Relaxed structures from a DFT study of the aqueous cleavage of the Si-N bond of Si(OH)3-N(SiH3)2 (a cluster model of silicon nitride) by water (helped by H3PO4); 3 further explicit waters

They can include metastable forms and fragments. Learned potentials proposed many of the starting structures.

The reactants' complex (20 H, 1 N, 11 O, 1 P and 3 Si atoms, singlet), relaxed in B3LYP-D4 in a continuum of water:
36
pbc="F F F"
O 1.393 0.912 -0.006
Si 0.414 0.497 -1.259
O -0.589 -0.721 -0.782
O -0.423 1.823 -1.717
N 1.29 -0.02 -2.64
Si 0.964 0.662 -4.216
Si 2.504 -1.27 -2.51
O 1.929 -0.84 1.941
O -2.872 -0.24 3.743
P -1.77 -0.448 2.625
O -2.232 -0.066 1.256
O -0.571 0.389 3.152
O -1.386 -1.96 2.751
O -2.158 2.49 0.284
O 0.082 2.463 1.895
O 0.205 -2.762 0.855
H 1.639 0.223 0.675
H -0.034 -2.186 0.09
H -1.104 2.163 -1.085
H 1.816 -0.083 -5.179
H 1.316 2.1 -4.286
H -0.457 0.498 -4.603
H 2.157 -2.437 -3.358
H 2.573 -1.701 -1.094
H 3.835 -0.771 -2.938
H 1.496 -1.658 1.617
H 1.3 -0.491 2.597
H -3.708 -0.715 3.591
H -2.385 1.606 0.659
H -1.236 -0.496 -0.062
H -0.729 2.724 1.402
H -2.989 2.981 0.201
H 0.656 2.062 1.201
H -0.329 1.28 2.641
H 0.19 -3.679 0.541
H -0.787 -2.328 2.016

The products' complex (20 H, 1 N, 11 O, 1 P and 3 Si atoms, singlet), relaxed in B3LYP-D4 in a continuum of water:
36
pbc="F F F"
O -2.455 -0.641 -1.657
Si -2.289 0.993 -1.874
O -2.511 1.568 -0.359
O -3.375 1.572 -2.943
N 1.332 0.158 -1.229
Si 1.464 -1.438 -1.928
Si 2.61 1.348 -1.259
O 2.539 -0.716 2.159
O -1.273 -1.826 0.423
P -1.138 -0.814 1.628
O -1.089 -1.687 2.904
O -2.513 -0.057 1.753
O 0.023 0.115 1.448
O -0.562 2.75 0.912
O 1.176 -2.401 3.762
O -0.849 1.387 -2.504
H -2.475 -1.215 -2.44
H -1.797 2.156 0.043
H -4.32 1.529 -2.734
H 2.467 -1.356 -3.018
H 0.162 -1.871 -2.488
H 1.907 -2.443 -0.93
H 3.814 0.939 -0.49
H 3.007 1.564 -2.671
H 2.085 2.607 -0.679
H 2.998 0.009 2.61
H 1.681 -0.333 1.86
H -1.694 -1.444 -0.401
H -0.153 -1.997 3.249
H -2.671 0.573 0.99
H 0.126 3.151 0.359
H 0.844 0.146 -0.318
H 1.375 -3.321 3.524
H 1.806 -1.842 3.23
H -0.211 1.863 1.163
H -0.04 0.972 -2.094

An intermediate (20 H, 1 N, 11 O, 1 P and 3 Si atoms, singlet), relaxed in B3LYP-D4 in a continuum of water:
36
pbc="F F F"
O 0.854 0.648 0.916
Si 1.315 0.393 -0.637
O 1.688 -1.143 -1.142
O 1.633 1.709 -1.595
N 3.206 0.502 -0.012
Si 3.414 -0.13 1.676
Si 4.383 -0.202 -1.195
O -1.731 -1.93 -0.854
O -4.045 0.941 0.767
P -2.626 1.643 0.857
O -1.683 0.871 1.745
O -2.958 2.994 1.651
O -2.106 1.948 -0.529
O -1.608 -1.831 1.803
O -4.219 -0.823 -1.156
O -0.397 0.255 -1.319
H -0.101 0.708 1.183
H 3.391 1.514 0.033
H 0.94 1.962 -2.222
H 3.048 0.917 2.644
H 2.648 -1.379 1.82
H 4.862 -0.434 1.808
H 4.535 -1.633 -0.874
H 5.666 0.503 -0.969
H 3.917 0.027 -2.573
H -1.675 -2.027 0.14
H -1.424 -2.765 -1.239
H -4.128 0.251 0.029
H 1.054 -1.63 -1.687
H -3.534 3.611 1.167
H -1.698 -0.844 1.851
H -2.389 -2.183 2.254
H -4.911 -1.483 -0.997
H -3.367 -1.323 -1.12
H -1.077 0.985 -1.045
H -0.879 -0.624 -1.178

An intermediate (20 H, 1 N, 11 O, 1 P and 3 Si atoms, singlet), relaxed in B3LYP-D4 in a continuum of water:
36
pbc="F F F"
O 1.661 -1.657 -1.252
Si 1.053 -0.178 -0.785
O 0.588 0.011 0.803
O 1.376 1.213 -1.642
N 2.983 0.109 -0.026
Si 3.168 -0.571 1.631
Si 4.255 -0.402 -1.188
O 0.204 2.601 1.79
O -4.269 1.09 0.768
P -2.706 1.119 0.752
O -2.064 -0.106 1.332
O -2.389 2.429 1.55
O -2.257 1.345 -0.735
O -2.452 -2.169 -0.417
O -5.035 -1.078 -0.447
O -0.528 -0.369 -1.487
H 1.084 -2.184 -1.823
H 3.033 1.133 0.062
H 0.675 1.469 -2.26
H 2.67 0.395 2.626
H 2.513 -1.888 1.706
H 4.627 -0.762 1.844
H 4.568 -1.82 -0.919
H 5.454 0.426 -0.916
H 3.813 -0.187 -2.577
H 0.488 1.725 1.437
H 0.586 3.255 1.185
H -4.643 0.27 0.286
H -0.365 -0.151 1.013
H -1.387 2.573 1.669
H -2.28 -1.574 0.352
H -2.321 -3.072 -0.089
H -5.335 -0.914 -1.355
H -4.186 -1.575 -0.538
H -1.554 0.674 -1.086
H -1.027 -1.181 -1.262
